Relaxed structures from a DFT study of these cases:
- an O vacancy near the interface of amorphous Al2O3 on amorphous InGa3Zn2O8
- an O vacancy with added 2 H near the interface of amorphous Al2O3 on amorphous InGa3Zn2O8

They can include metastable forms and reference structures, such as a clean host or a free molecule. Learned potentials proposed many of the starting structures, and made any amorphous part.

A periodic cell (Al52Ga30H2In10O157Zn20, charge +1, net moment 1 μB), relaxed in r2SCAN:
271
Lattice="11 0 0 0 11 0 0 0 25.3497" pbc="T T T"
Ga 8.352 3.789 0.072
O 7.739 9.392 0.202
O 0.205 9.611 0.26
In 2.646 3.823 0.413
H 8.642 6.269 0.38
O 5.619 7.124 0.65
Zn 7.287 0.271 0.665
Zn 3.567 0.665 0.678
Ga 5.582 5.178 0.993
O 8.87 5.567 1.01
Ga 3.607 7.332 0.982
Ga 9.435 9.105 0.971
O 3.711 5.426 1.129
O 5.771 3.168 1.179
O 1.697 7.745 1.244
Zn 10.986 2.926 1.39
O 0.191 1.006 1.493
O 9.058 2.989 1.532
In 0.246 6.245 1.613
O 2.971 2.232 1.703
O 3.307 10.065 1.666
Zn 1.467 9.593 1.871
O 8.916 10.563 2.112
O 6.174 0.348 2.233
O 9.866 7.778 2.288
O 0.824 4.403 2.376
Ga 6.032 2.116 2.641
O 6.045 5.532 2.809
O 4.002 7.803 2.768
Zn 8.286 6.386 2.895
Ga 10.264 0.433 3.05
O 7.28 8.024 3.059
Zn 8.863 3.574 3.328
Ga 5.661 7.316 3.426
Ga 3.86 9.841 3.408
Ga 2.858 2.013 3.505
O 0.361 9.885 3.513
In 7.266 10.045 3.526
O 0.882 6.715 3.764
O 7.344 2.447 3.868
O 4.66 2.571 3.882
Zn 4.796 4.613 3.943
Ga 10.682 8.144 3.973
O 2.876 0.313 4.083
Ga 1.297 4.731 4.138
O 10.015 1.905 4.184
O 8.785 5.199 4.294
Zn 2.767 7.122 4.255
O 5.402 9.684 4.39
O 1.783 2.906 4.649
O 3.093 5.235 4.632
O 8.695 10.696 4.918
O 2.913 8.885 4.98
Zn 1.594 10.363 5.104
Ga 8.3 1.518 5.192
O 5.161 7.196 5.209
Ga 5.448 2.455 5.613
O 5.917 4.252 5.623
O 10.005 7.998 5.623
O 0.519 4.689 5.844
Zn 10.709 2.869 5.892
O 6.614 1.109 6.03
Ga 4.548 8.824 5.991
In 7.827 4.969 6.224
O 8.756 2.84 6.473
Zn 4.806 5.832 6.453
In 2.406 3.844 6.643
Zn 10.75 6.332 6.613
In 9.134 9.597 6.715
O 0.554 10.28 6.664
O 4.027 2.431 6.779
O 4.491 10.438 6.977
O 7.092 9.178 7.201
Ga 6.273 10.805 7.345
O 1.366 7.05 7.432
O 0.933 2.422 7.466
O 9.206 5.715 7.495
O 6.329 6.002 7.665
Zn 1.504 0.549 7.793
O 3.639 5.088 7.776
O 4.201 8.047 7.794
Ga 0.865 8.733 7.759
O 8.906 0.266 8.092
Ga 4.453 1.922 8.494
In 8.05 2.204 8.483
O 10.128 8.814 8.46
O 6.137 1.157 8.663
Zn 2.897 6.712 8.711
Ga 3.85 9.796 8.693
In 6.192 7.831 8.772
O 3.16 0.742 8.935
O 2.008 9.569 8.883
Ga 5.482 4.834 8.982
O 7.147 3.987 9.101
Ga 0.371 2.728 9.248
Zn 8.791 5.122 9.27
O 9.647 3.215 9.53
O 5.484 9.702 9.623
O 4.533 3.3 9.697
O 0.255 0.879 9.762
O 1.641 3.962 9.786
Ga 9.597 10.935 9.811
Ga 9.516 7.901 9.922
O 4.869 6.311 9.967
O 7.79 7.317 9.984
Zn 1.91 0.066 10.401
O 10.081 6.226 10.373
Zn 6.3 0.223 10.561
O 8.194 0.989 10.571
O 2.129 6.965 10.609
Ga 3.092 3.363 10.826
O 9.811 9.468 10.992
In 0.791 5.424 11.144
O 3.009 9.821 11.321
O 2.457 1.788 11.549
In 9.12 2.587 11.649
Zn 7.851 6.309 11.733
Ga 4.437 6.385 11.765
Ga 2.205 8.316 11.901
O 5.316 1.031 12.041
O -0.001 3.523 11.953
O 3.501 4.706 12.042
O 8.227 4.462 12.152
O 6.087 6.893 12.416
Zn 3.672 0.19 12.528
O 10.283 1.11 12.835
Ga 1.064 1.596 12.803
Ga 9.856 9.104 12.842
O 3.496 7.487 12.981
O 8.513 7.826 12.977
O 0.645 8.348 13.003
O 0.616 5.656 13.268
Ga 6.171 1.876 13.39
O 1.952 0.098 13.493
Ga 6.747 8.243 13.524
O 8.015 2.127 13.632
O 5.972 3.688 13.651
Al 0.041 4.067 13.658
Zn 4.092 4.144 13.757
Al 7.816 4.084 13.829
O 6.573 10.037 13.763
O 1.27 2.882 14.083
Al 0.711 7.065 14.264
O 9.708 10.033 14.424
Ga 9.442 0.952 14.58
O 9.552 4.047 14.595
O 7.501 5.594 14.796
Al 3.746 7.512 14.817
O 4.205 5.71 15.01
O 5.512 1.364 15.104
O 5.776 7.616 15.077
O 3.366 9.323 15.075
Al 2.001 10.494 15.121
O 2.095 6.796 15.266
O 10.352 7.293 15.33
Al 6.485 10.851 15.294
O 3.292 3.434 15.499
Al 5.878 5.786 15.604
Al 8.793 6.495 15.703
Al 1.451 2.516 15.846
O 8.077 0.369 15.909
O 10.551 1.91 15.9
Al 2.566 5.134 15.874
Al 9.958 9.008 15.925
O 2.303 0.966 16.04
O 0.684 9.681 16.034
O 8.28 8.213 16.073
Al 4.8 2.697 16.15
O 0.863 4.287 16.166
Al 9.876 3.586 16.387
O 5.838 4.12 16.464
O 5.758 9.821 16.505
Al 6.599 8.215 16.702
Al 4.084 9.396 16.708
O 8.155 2.884 16.92
O 9.046 5.201 16.93
O 4.096 7.68 16.979
O 6.716 6.368 17.164
Al 7.369 4.427 17.324
Al 8.043 1.231 17.459
O 2.701 5.329 17.616
O 4.367 1.95 17.653
O 2.936 10.213 17.652
O 1.605 2.529 17.824
Al 1.184 9.642 17.762
Al 2.744 1.037 17.916
Al 2.939 7.007 18.116
O 10.243 9.124 18.089
O 10.359 3.474 18.239
Al 1.243 4.357 18.206
O 1.463 7.968 18.209
O 6.606 0.634 18.316
O 6.91 8.538 18.432
O 9.423 0.84 18.5
O 0.945 0.213 18.617
Al 10.994 1.827 18.581
O 0.191 5.739 18.641
Al 7.319 6.839 18.893
Al 10.81 7.457 18.919
Al 9.526 5.057 18.953
O 7.582 4.758 19.058
O 9.057 6.868 19.087
Al 5.198 1.547 19.19
Al 6.445 10.07 19.307
Al 9.527 10.256 19.321
O 4.806 9.362 19.625
O 3.477 0.933 19.675
O 3.57 6.825 19.737
O 1.944 4.261 20.007
O 6.063 2.88 20.107
O 6.051 6.43 20.067
O 8.016 10.075 20.187
O 0.518 1.912 20.325
Al 1.046 0.159 20.486
Al 6.225 4.682 20.457
O 5.78 0.432 20.624
O 0.243 7.548 20.642
Al 4.988 7.825 20.578
O 2.163 9.747 20.584
O 9.798 4.719 20.718
Al 3.033 5.483 20.725
Al 3.849 10.458 20.676
O 10.498 10.315 20.764
Al 1.356 3.124 21.242
O 4.443 4.558 21.31
Al 6.63 1.782 21.442
Al 0.151 5.862 21.422
Al 1.82 8.145 21.48
O 6.317 8.526 21.621
O 1.931 6.307 21.829
O 3.683 8.261 21.832
Al 7.642 9.558 21.826
O 8.338 2.224 21.975
O 7.263 4.793 21.981
Al 8.882 3.997 22.06
O 2.714 2.455 22.235
O 1.066 0.305 22.306
O 0.581 4.203 22.372
Al 10.723 10.072 22.547
O 3.943 10.961 22.511
Al 4.2 3.358 22.589
O 9.138 9.076 22.666
O 5.694 2.409 22.809
O 7.158 0.036 22.86
O 10.101 6.192 22.852
Al 2.499 0.863 23.048
O 0.853 8.695 23.084
O 5.099 6.341 23.307
Al 6.651 5.695 23.381
Al 4.335 7.865 23.379
Al 8.485 1.198 23.451
Al 9.275 7.544 23.492
Al 5.413 10.788 23.506
O 9.338 3.966 23.843
O 10.014 0.388 23.901
Al 0.002 4.801 23.936
O 7.651 7.047 24.02
O 5.424 9.122 24.104
O 4.136 3.456 24.358
O 3.072 7.874 24.589
O 2.02 0.722 24.722
Al 5.754 2.599 24.725
Al 1.289 7.955 24.713
O 7.609 1.92 24.826
O 6.684 4.533 24.782
O 5.208 0.836 24.923
O 0.616 6.248 24.874
Al 6.607 8.173 25.005
O 0.741 3.593 25.065
H 9.731 7.871 25.056
Al 0.344 0.367 25.188

A periodic cell (Al52Ga30H2In10O157Zn20, charge +1, net moment 1 μB), relaxed in r2SCAN:
271
Lattice="11 0 0 0 11 0 0 0 25.3497" pbc="T T T"
Ga 8.444 4.039 0.185
O 7.867 9.413 0.216
O 0.286 9.897 0.299
In 2.608 3.785 0.482
Zn 7.473 0.332 0.707
Zn 3.663 0.584 0.657
O 5.65 7.187 0.716
Ga 5.555 5.216 0.949
Ga 3.527 7.354 0.922
O 1.533 7.594 0.873
O 3.699 5.467 1.042
Ga 9.563 9.195 0.969
O 9.144 5.585 1.055
O 5.731 3.179 1.176
In 0.131 6.231 1.462
O 8.966 2.937 1.559
O 3.212 9.981 1.616
O 2.991 2.146 1.67
Zn 10.884 2.87 1.711
O 0.258 0.976 1.75
Zn 1.394 10.321 2.031
O 8.917 10.626 2.125
O 6.179 0.341 2.168
O 0.971 4.383 2.2
O 9.887 7.878 2.291
Ga 5.995 2.096 2.605
Zn 8.353 6.446 2.723
O 3.928 7.769 2.728
O 6.01 5.488 2.775
O 7.259 8.015 3.057
Ga 10.128 0.403 3.291
Zn 8.685 3.67 3.304
Ga 5.638 7.266 3.32
Ga 3.803 9.738 3.356
Ga 2.843 1.979 3.48
In 7.229 10.034 3.482
O 0.893 6.676 3.627
O 0.306 9.908 3.642
O 2.748 0.238 3.939
O 4.626 2.522 3.872
O 7.265 2.454 3.88
Zn 4.796 4.576 3.931
Ga 10.72 8.116 3.947
Ga 1.303 4.726 4.03
O 9.951 2.006 4.247
O 8.699 5.286 4.258
Zn 2.753 7.089 4.252
O 5.352 9.715 4.336
O 1.753 2.907 4.571
O 3.083 5.205 4.608
O 8.719 10.752 4.846
O 2.902 8.854 4.973
O 5.145 7.188 5.13
Ga 8.247 1.574 5.216
Zn 1.61 10.327 5.167
Ga 5.432 2.437 5.596
O 5.878 4.24 5.618
O 10.063 8.013 5.618
O 0.508 4.732 5.744
Zn 10.612 2.985 5.927
Ga 4.578 8.823 5.941
O 6.594 1.084 6.028
In 7.784 5.035 6.19
Zn 4.784 5.863 6.423
O 8.671 2.901 6.5
In 2.392 3.872 6.564
Zn 10.747 6.339 6.604
O 3.978 2.415 6.732
In 9.138 9.608 6.678
O 0.565 10.297 6.719
O 4.493 10.433 6.937
O 7.094 9.171 7.144
O 0.889 2.507 7.445
Ga 6.272 10.795 7.38
O 9.202 5.707 7.471
O 1.342 7.053 7.462
O 6.317 6 7.631
O 3.624 5.092 7.739
O 4.217 8.032 7.741
Zn 1.446 0.637 7.779
Ga 0.853 8.74 7.808
O 8.851 0.282 8.051
Ga 4.4 1.924 8.454
In 8.012 2.239 8.505
O 10.101 8.864 8.475
Ga 3.836 9.78 8.633
O 6.099 1.189 8.651
Zn 2.894 6.712 8.71
In 6.193 7.825 8.743
O 3.112 0.722 8.875
Ga 5.453 4.832 8.961
O 2.034 9.473 8.958
Ga 0.353 2.761 9.25
O 7.121 4.019 9.152
Zn 8.772 5.153 9.258
O 9.628 3.234 9.536
O 5.5 9.733 9.539
O 0.254 0.877 9.696
O 4.489 3.296 9.662
O 1.631 3.972 9.803
Ga 9.585 10.932 9.76
O 4.856 6.319 9.94
Ga 9.5 7.917 9.932
O 7.784 7.296 9.963
O 10.098 6.247 10.345
Zn 1.911 0.04 10.377
Zn 6.278 0.251 10.544
O 8.191 1 10.542
O 2.179 6.938 10.645
Ga 3.08 3.354 10.832
O 9.794 9.487 10.989
In 0.782 5.431 11.155
O 3.021 9.83 11.345
O 2.443 1.768 11.536
In 9.116 2.587 11.654
Zn 7.818 6.302 11.734
Ga 4.402 6.391 11.741
Ga 2.212 8.324 11.911
O 5.318 1.04 12.044
O 10.991 3.525 11.958
O 3.524 4.688 12.042
O 8.231 4.47 12.168
O 6.059 6.906 12.398
Zn 3.675 0.196 12.544
O 10.285 1.104 12.839
Ga 1.069 1.574 12.816
Ga 9.847 9.105 12.836
O 3.491 7.482 12.996
O 8.495 7.835 12.957
O 0.637 8.338 12.993
O 0.631 5.643 13.275
Ga 6.178 1.873 13.401
O 1.961 0.085 13.516
Ga 6.731 8.239 13.525
O 8.024 2.123 13.632
O 5.985 3.684 13.678
Al 0.045 4.056 13.667
Al 7.826 4.087 13.846
Zn 4.11 4.157 13.766
O 6.562 10.034 13.774
O 1.273 2.868 14.087
Al 0.722 7.057 14.262
O 9.715 10.029 14.422
Ga 9.448 0.953 14.591
O 9.559 4.039 14.611
O 7.509 5.598 14.808
Al 3.752 7.501 14.826
O 4.218 5.707 15.033
O 5.517 1.362 15.111
O 5.789 7.611 15.096
O 3.376 9.305 15.098
Al 2.012 10.477 15.145
O 2.099 6.789 15.275
O 10.352 7.282 15.312
Al 6.485 10.846 15.307
O 3.301 3.432 15.506
Al 5.891 5.783 15.634
Al 8.801 6.487 15.725
O 8.081 0.371 15.91
O 10.559 1.907 15.924
Al 1.463 2.514 15.854
Al 2.569 5.13 15.89
Al 9.969 8.992 15.907
O 2.305 0.958 16.048
O 0.687 9.657 16.049
O 8.3 8.211 16.093
Al 4.812 2.701 16.16
O 0.866 4.282 16.171
Al 9.892 3.595 16.413
O 5.856 4.119 16.496
O 5.769 9.812 16.521
Al 6.62 8.213 16.723
Al 4.098 9.373 16.733
O 8.172 2.881 16.947
O 9.059 5.201 16.95
O 4.114 7.661 17.018
O 6.744 6.366 17.19
Al 7.392 4.423 17.364
Al 8.057 1.222 17.468
O 2.711 5.318 17.631
O 4.374 1.937 17.652
O 2.94 10.196 17.656
O 1.616 2.527 17.823
Al 1.183 9.614 17.781
Al 2.746 1.021 17.915
Al 1.259 4.352 18.236
Al 2.954 6.987 18.154
O 10.28 9.104 18.158
O 6.623 0.63 18.327
O 10.371 3.473 18.276
O 1.486 7.953 18.255
O 9.436 0.817 18.505
O 6.94 8.541 18.45
O 0.964 0.196 18.61
Al 0.003 1.807 18.56
O 0.208 5.731 18.663
Al 7.347 6.844 18.922
Al 9.557 5.063 19.023
Al 10.847 7.442 19
O 7.616 4.752 19.103
O 9.082 6.87 19.148
Al 5.204 1.551 19.188
Al 6.467 10.067 19.334
Al 9.542 10.246 19.356
O 4.823 9.345 19.632
O 3.473 0.933 19.674
O 3.548 6.813 19.791
O 1.995 4.251 20.03
O 6.046 2.887 20.126
O 6.049 6.425 20.064
O 8.033 10.059 20.226
O 0.546 1.889 20.283
Al 1.073 0.145 20.482
Al 6.22 4.687 20.493
O 5.771 0.431 20.608
Al 4.994 7.816 20.591
O 2.195 9.741 20.622
O 0.309 7.496 20.732
Al 3.88 10.463 20.667
O 9.812 4.793 20.82
Al 3.035 5.483 20.803
O 10.52 10.322 20.796
Al 1.454 3.032 21.192
Al 6.628 1.762 21.45
O 4.468 4.59 21.376
Al 0.169 5.848 21.624
Al 1.855 8.146 21.555
O 6.331 8.512 21.637
O 8.328 2.246 21.932
O 3.71 8.218 21.865
Al 7.685 9.523 21.874
O 7.254 4.833 22.026
O 1.956 6.248 21.987
Al 8.839 3.997 22.063
O 2.8 2.418 22.235
O 1.096 0.39 22.293
O 0.595 3.993 22.359
O 4.009 10.909 22.499
Al 4.236 3.37 22.637
Al 10.725 10.177 22.594
O 9.193 9.075 22.729
O 7.191 0.072 22.812
O 5.727 2.427 22.831
Al 2.576 0.812 23.04
O 10.261 6.199 23.091
O 0.931 8.846 23.126
Al 6.682 5.765 23.431
O 5.107 6.379 23.439
Al 4.45 7.96 23.403
Al 8.485 1.274 23.456
Al 5.486 10.807 23.506
Al 9.361 7.545 23.611
O 9.313 3.802 23.846
O 10.027 0.483 23.883
Al 0.07 3.981 23.98
O 7.699 7.101 24.029
O 5.588 9.161 24.116
H 1.477 5.813 24.245
O 4.128 3.459 24.399
O 3.193 8.222 24.616
O 2.122 0.514 24.703
O 7.582 1.892 24.84
Al 5.785 2.579 24.757
O 6.752 4.604 24.841
Al 1.487 8.732 24.822
O 5.193 0.847 24.89
O 1.12 5.158 24.87
O 0.554 2.666 25.077
H 9.997 7.925 25.105
Al 6.709 8.194 25.08
Al 0.394 0.802 25.188

A periodic cell (Al52Ga30H2In10O157Zn20), relaxed in r2SCAN:
271
Lattice="11 0 0 0 11 0 0 0 25.3497" pbc="T T T"
Ga 8.488 4.136 0.157
O 7.674 9.444 0.293
In 2.58 3.839 0.441
O 0.064 10.032 0.436
O 5.628 7.007 0.528
Zn 7.277 0.338 0.697
Zn 3.606 0.621 0.681
Ga 5.627 5.114 1.001
O 9.183 5.684 0.974
Ga 9.449 9.281 0.999
Ga 3.629 7.196 1.056
O 5.823 3.142 1.163
O 3.786 5.306 1.321
In 0.235 6.361 1.267
Zn 1.483 9.4 1.522
O 8.926 3.048 1.556
O 3.05 2.238 1.659
Zn 10.859 3.028 1.711
O 3.284 10.025 1.653
O 0.318 1.191 1.788
O 1.925 7.508 1.88
O 6.093 0.336 2.239
O 8.873 10.688 2.204
O 0.883 4.557 2.264
O 9.967 7.912 2.272
Ga 5.958 2.099 2.635
Zn 8.512 6.484 2.69
O 4.289 7.859 2.729
O 6.129 5.458 2.808
Ga 10.32 0.43 3.132
O 7.382 8.019 3.079
Zn 8.549 3.759 3.269
Ga 2.802 1.987 3.438
Ga 3.921 9.828 3.36
Ga 5.822 7.217 3.483
In 7.252 10.044 3.504
O 0.359 9.905 3.591
O 4.601 2.623 3.849
Zn 4.664 4.652 3.79
Zn 2.614 7.21 3.843
O 7.254 2.458 3.889
Ga 10.653 8.205 3.991
O 2.958 0.327 4.096
Ga 1.252 4.838 4.091
O 0.7 6.696 4.131
O 9.976 1.887 4.292
O 8.716 5.32 4.273
O 1.78 2.985 4.545
O 5.423 9.78 4.452
O 3.067 5.366 4.562
O 2.958 8.827 4.877
Zn 1.654 10.305 5.037
O 8.567 10.726 4.992
Ga 8.268 1.565 5.19
O 5.372 7.222 5.272
Ga 5.415 2.534 5.551
O 5.855 4.321 5.575
O 9.934 8.103 5.656
O 0.498 4.655 5.848
Zn 10.63 2.91 5.885
Ga 4.542 8.794 5.925
O 6.569 1.214 6.073
In 7.755 5.067 6.175
Zn 4.728 5.857 6.398
Zn 10.73 6.376 6.442
O 8.675 2.922 6.479
In 2.377 3.859 6.55
O 3.996 2.448 6.747
In 9.068 9.646 6.729
O 0.662 10.301 6.66
O 4.421 10.409 6.962
O 7.057 9.242 7.284
Ga 6.189 10.844 7.262
O 0.923 2.434 7.442
O 9.173 5.797 7.425
O 1.225 7.065 7.523
Zn 1.605 0.611 7.665
O 3.567 5.103 7.726
O 6.275 5.992 7.669
O 4.169 8.019 7.762
Ga 0.827 8.781 7.776
O 8.946 0.352 8.05
Ga 4.424 1.932 8.458
In 8.011 2.221 8.46
O 10.096 8.976 8.532
O 6.093 1.138 8.663
Zn 2.819 6.712 8.666
Ga 3.826 9.75 8.67
In 6.152 7.834 8.761
O 3.125 0.751 8.904
O 2.011 9.504 8.948
Ga 5.471 4.839 8.97
O 7.136 3.995 9.136
Ga 0.362 2.708 9.221
Zn 8.808 5.121 9.172
O 9.643 3.227 9.504
O 4.5 3.313 9.659
O 5.405 9.664 9.672
O 0.236 0.897 9.809
O 1.614 3.95 9.802
Ga 9.613 10.912 9.757
Ga 9.486 7.933 9.924
O 4.859 6.303 9.968
O 7.757 7.371 9.992
Zn 1.883 0.036 10.358
O 10.033 6.242 10.353
Zn 6.286 0.201 10.525
O 8.196 0.969 10.545
O 2.101 6.935 10.614
Ga 3.079 3.368 10.821
O 9.799 9.479 11.024
In 0.736 5.418 11.128
O 2.965 9.833 11.353
O 2.472 1.786 11.555
In 9.125 2.565 11.627
Zn 7.866 6.294 11.706
Ga 4.459 6.368 11.76
Ga 2.198 8.297 11.883
O 5.341 1.019 12.037
O 10.981 3.526 11.958
O 3.539 4.687 12.045
O 8.239 4.45 12.162
O 6.105 6.866 12.434
Zn 3.68 0.204 12.503
Ga 1.093 1.58 12.821
O 10.309 1.113 12.863
Ga 9.866 9.096 12.858
O 3.512 7.478 12.959
O 8.536 7.802 12.99
O 0.656 8.336 13.013
O 0.616 5.648 13.267
Ga 6.196 1.857 13.388
O 1.997 0.108 13.535
Ga 6.775 8.219 13.539
O 8.037 2.117 13.629
O 5.989 3.668 13.681
Al 0.042 4.057 13.659
Zn 4.112 4.145 13.766
Al 7.834 4.078 13.839
O 6.607 10.015 13.779
O 1.282 2.886 14.091
Al 0.733 7.051 14.27
O 9.736 10.023 14.445
Ga 9.472 0.948 14.598
O 9.568 4.035 14.621
O 7.521 5.594 14.804
Al 3.772 7.499 14.777
O 4.237 5.71 15.029
O 5.54 1.349 15.103
O 5.792 7.612 15.101
O 3.403 9.284 15.111
Al 2.055 10.488 15.154
O 2.13 6.788 15.262
O 10.382 7.278 15.345
Al 6.515 10.837 15.306
O 3.323 3.44 15.513
Al 5.908 5.79 15.634
Al 8.817 6.486 15.717
O 8.105 0.375 15.916
O 10.582 1.917 15.94
Al 1.484 2.53 15.857
Al 2.606 5.144 15.913
Al 9.998 8.993 15.943
O 0.724 9.672 16.043
O 2.329 0.979 16.058
Al 4.843 2.698 16.142
O 8.312 8.205 16.088
O 0.903 4.292 16.193
Al 9.89 3.587 16.424
O 5.872 4.123 16.487
O 5.796 9.808 16.521
Al 6.637 8.209 16.738
Al 4.132 9.352 16.745
O 9.056 5.194 16.945
O 8.177 2.875 16.967
O 4.173 7.659 17.104
O 6.756 6.367 17.192
Al 7.398 4.426 17.363
Al 8.081 1.211 17.482
O 4.42 1.945 17.64
O 2.982 10.216 17.642
O 2.741 5.331 17.665
Al 1.232 9.632 17.767
Al 2.788 1.041 17.916
O 1.649 2.551 17.853
O 10.293 9.101 18.107
Al 1.255 4.372 18.218
Al 2.984 6.998 18.209
O 1.51 7.961 18.209
O 6.652 0.608 18.335
O 10.376 3.467 18.293
O 9.472 0.813 18.507
O 0.172 5.735 18.548
O 6.975 8.541 18.461
O 0.994 0.21 18.596
Al 0.032 1.81 18.569
Al 7.344 6.842 18.94
Al 10.869 7.429 18.932
Al 9.549 5.077 19.015
O 7.623 4.772 19.099
Al 5.253 1.549 19.175
O 9.091 6.886 19.16
Al 6.503 10.048 19.37
Al 9.592 10.238 19.352
O 3.526 0.965 19.662
O 4.859 9.332 19.671
O 3.447 6.874 19.907
O 6.002 6.41 20.043
O 6.104 2.871 20.112
O 1.886 4.365 20.111
O 8.087 10.097 20.228
O 0.569 1.88 20.299
Al 1.108 0.129 20.475
Al 6.213 4.671 20.488
O 2.276 9.762 20.503
O 5.798 0.425 20.615
O 0.474 7.348 20.615
Al 5.038 7.829 20.689
Al 3.943 10.508 20.672
O 9.79 4.832 20.84
O 10.602 10.227 20.768
Al 3.035 5.496 20.897
Al 1.44 3.041 21.223
O 4.438 4.505 21.312
Al 1.946 8.211 21.395
Al 6.642 1.757 21.467
Al 0.202 5.795 21.574
O 6.433 8.512 21.596
O 3.738 8.26 21.929
Al 7.76 9.524 21.868
O 8.35 2.193 21.972
O 7.273 4.785 21.989
Al 8.849 3.938 22.067
O 2.003 6.253 22.192
O 1.169 0.305 22.268
O 2.774 2.432 22.263
O 0.559 4.026 22.356
O 4.023 10.947 22.497
Al 10.855 10.069 22.628
Al 4.239 3.355 22.653
O 9.253 9.058 22.712
O 5.736 2.427 22.824
O 1.034 8.664 22.926
O 7.18 10.988 22.856
Al 2.577 0.81 23.083
O 5.132 6.294 23.145
O 10.552 6.423 23.146
Al 6.693 5.721 23.392
Al 8.513 1.156 23.474
Al 4.311 7.755 23.494
Al 5.453 10.707 23.539
Al 9.359 7.585 23.67
O 10.086 0.452 23.836
O 9.361 4.003 23.819
Al 1.357 7.008 23.869
O 7.681 7.095 23.948
Al 0.144 4.067 24.028
O 5.394 9.045 24.15
O 4.169 3.473 24.409
O 2.995 7.473 24.625
O 2.115 0.631 24.736
Al 5.83 2.557 24.741
O 7.617 1.859 24.814
O 6.772 4.575 24.8
O 1.234 5.248 24.81
O 5.226 0.805 24.905
Al 6.658 8.156 25.046
O 0.525 2.718 25.085
H 0.494 7.551 25.196
H 9.618 8.062 25.176
Al 0.403 0.796 25.31
